Relaxed structures: VSbO5

One point defect at a time was put into VSbO5: V vacancy; Sb-on-V antisite; Cu interstitial. The perfect cell has 28 atoms. Its lattice was held, and the atoms relaxed.

A neutral V vacancy in VSbO5 (C2/c), 28-atom cell, spin-polarized, relaxed in r2SCAN:
27
Lattice="-7.0986 0 0.0005 0.6268 -4.3148 6.586 0.6268 4.3148 6.586" pbc="T T T"
O -5.154 0.327 0.507
O -0.61 0.668 1.543
O -3.215 0.416 2.513
Sb -1.425 0.088 3.261
O -6.665 -0.218 3.734
O -1.38 2.011 3.87
O -5.336 -2.596 4.431
O -2.192 -0.503 4.94
V -2.192 3.038 4.94
O -6.147 -2.596 5.449
O -3.004 2.011 6.009
O -4.817 -0.218 6.146
Sb -2.958 0.088 6.618
Sb -6.362 4.139 6.552
O -2.71 -1.833 7.232
O -1.169 0.416 7.367
O -6.259 2.343 7.363
V -3.61 -2.949 8.118
O -3.774 0.668 8.337
V -0.147 1.365 8.347
O -4.597 -1.972 9.103
O -1.047 2.482 9.233
O 0.771 0.327 9.372
Sb -4.494 -0.176 9.914
O -2.643 -0.292 10.612
O -5.114 -1.021 11.526
O -0.487 -0.292 12.439

A neutral V vacancy in VSbO5 (C2/c), 28-atom cell, spin-polarized, relaxed in PBEsol:
27
Lattice="-7.1409 0 0.0126 0.6193 -4.3275 6.5913 0.6193 4.3275 6.5913" pbc="T T T"
O -5.185 0.336 0.521
O -0.626 0.706 1.533
O -3.239 0.4 2.518
Sb -1.447 0.072 3.275
O -6.704 -0.2 3.535
O -1.41 2.011 3.88
O -5.397 -2.577 4.435
O -2.213 -0.559 4.948
V -2.213 3.045 4.948
O -6.171 -2.577 5.475
O -3.017 2.011 6.017
O -4.864 -0.2 6.374
Sb -2.98 0.072 6.621
Sb -6.407 4.154 6.563
O -2.721 -1.859 7.259
O -1.188 0.4 7.379
O -6.328 2.353 7.372
V -3.642 -2.959 8.141
V -0.166 1.369 8.347
O -3.801 0.706 8.363
O -4.62 -1.975 9.129
O -1.086 2.468 9.228
O 0.759 0.336 9.376
Sb -4.542 -0.173 9.937
O -2.679 -0.289 10.638
O -5.165 -1.045 11.546
O -0.509 -0.289 12.441

A neutral Sb-on-V antisite in VSbO5 (C2/c), 28-atom cell, relaxed in r2SCAN:
28
Lattice="-7.0986 0 0.0005 0.6268 -4.3148 6.586 0.6268 4.3148 6.586" pbc="T T T"
O -0.828 0.67 1.617
O -3.368 0.416 2.702
Sb -1.504 -0.017 3.271
O -6.687 -0.348 3.732
O -4.557 -2.495 3.993
O -1.235 1.814 4.007
Sb -5.741 -1.403 4.94
O -2.192 -0.704 4.94
V -2.192 2.858 4.94
O 0.173 -2.495 5.886
O -3.148 1.814 5.872
O -1.233 3.806 5.979
O -4.795 -0.348 6.148
Sb 0.582 -4.301 6.574
Sb -2.88 -0.017 6.609
O -4.69 -3.784 7.183
O -1.016 0.416 7.177
O -2.685 -1.874 7.325
O -6.235 2.487 7.307
V -3.679 -2.899 8.245
V -0.078 1.416 8.221
O -3.556 0.67 8.262
O -1.072 2.44 9.14
O -4.621 -1.828 9.159
O -6.166 0.53 9.283
Sb -4.339 0.014 9.891
O -2.524 -0.509 10.486
O -5.114 -0.644 11.526

A neutral Sb-on-V antisite in VSbO5 (C2/c), 28-atom cell, relaxed in PBEsol:
28
Lattice="-7.1409 0 0.0126 0.6193 -4.3275 6.5913 0.6193 4.3275 6.5913" pbc="T T T"
O -0.831 0.697 1.62
O -3.388 0.417 2.696
Sb -1.516 -0.017 3.276
O -6.721 -0.344 3.735
O -4.566 -2.504 4.019
O -1.253 1.821 4.016
O -2.213 -0.73 4.948
V -2.213 2.863 4.948
Sb -5.784 -1.418 4.955
O 0.139 -2.504 5.878
O -3.174 1.821 5.88
O -1.25 3.815 5.982
O -4.847 -0.344 6.174
Sb 0.574 -4.314 6.577
Sb -2.911 -0.017 6.62
O -4.732 -3.787 7.197
O -1.039 0.417 7.2
O -2.717 -1.882 7.339
O -6.294 2.492 7.325
V -0.094 1.422 8.231
V -3.713 -2.905 8.257
O -3.596 0.697 8.277
O -1.091 2.446 9.149
O -4.654 -1.836 9.176
O -6.217 0.541 9.303
Sb -4.382 0.013 9.911
O -2.557 -0.513 10.506
O -5.165 -0.675 11.546

A neutral Cu interstitial in VSbO5 (C2/c), 28-atom cell, relaxed in r2SCAN:
29
Lattice="-7.0986 0 0.0005 0.6268 -4.3148 6.586 0.6268 4.3148 6.586" pbc="T T T"
O -5.295 0.344 0.715
O -0.857 0.702 1.603
O -3.347 0.519 2.795
Sb -1.485 -0.024 3.266
O -6.703 -0.601 3.692
O -4.657 -2.499 4.023
O -1.086 1.781 4.054
V -5.694 -1.404 4.822
O -2.098 -0.73 4.943
V -2.112 2.892 4.85
Cu -5.216 1.724 5.553
O -4.777 -0.196 5.729
O -3.108 1.856 5.824
O 0.492 -2.405 5.867
Sb 0.589 -4.259 6.592
Sb -2.87 -0.042 6.559
O -2.814 -1.905 7.239
O -6.302 2.419 7.214
O -1.058 0.344 7.265
O -3.751 0.644 8.129
V -3.713 -2.93 8.27
V -0.14 1.395 8.265
O -1.176 2.472 9.076
O -4.721 -1.875 9.161
O 0.858 0.536 9.374
Sb -4.362 -0.011 9.837
O -2.497 -0.568 10.335
O -5.026 -0.734 11.567
O -0.581 -0.362 12.431

A neutral Cu interstitial in VSbO5 (C2/c), 28-atom cell, relaxed in PBEsol:
29
Lattice="-7.1409 0 0.0126 0.6193 -4.3275 6.5913 0.6193 4.3275 6.5913" pbc="T T T"
O -5.331 0.34 0.744
O -0.874 0.727 1.604
O -3.372 0.519 2.797
Sb -1.503 -0.027 3.268
O -6.754 -0.612 3.706
O -4.697 -2.491 4.037
O -1.106 1.782 4.068
V -5.736 -1.401 4.834
O -2.116 -0.763 4.948
V -2.135 2.894 4.857
Cu -5.223 1.755 5.641
O -4.82 -0.172 5.717
O -3.142 1.871 5.836
O 0.497 -2.393 5.878
Sb 0.578 -4.265 6.597
Sb -2.898 -0.048 6.565
O -2.856 -1.923 7.245
O -6.347 2.411 7.222
O -1.078 0.336 7.283
O -3.793 0.658 8.136
V -3.752 -2.938 8.287
V -0.153 1.398 8.263
O -1.193 2.477 9.068
O -4.766 -1.892 9.176
O 0.843 0.542 9.37
Sb -4.404 -0.013 9.853
O -2.522 -0.576 10.352
O -5.067 -0.759 11.594
O -0.608 -0.363 12.428
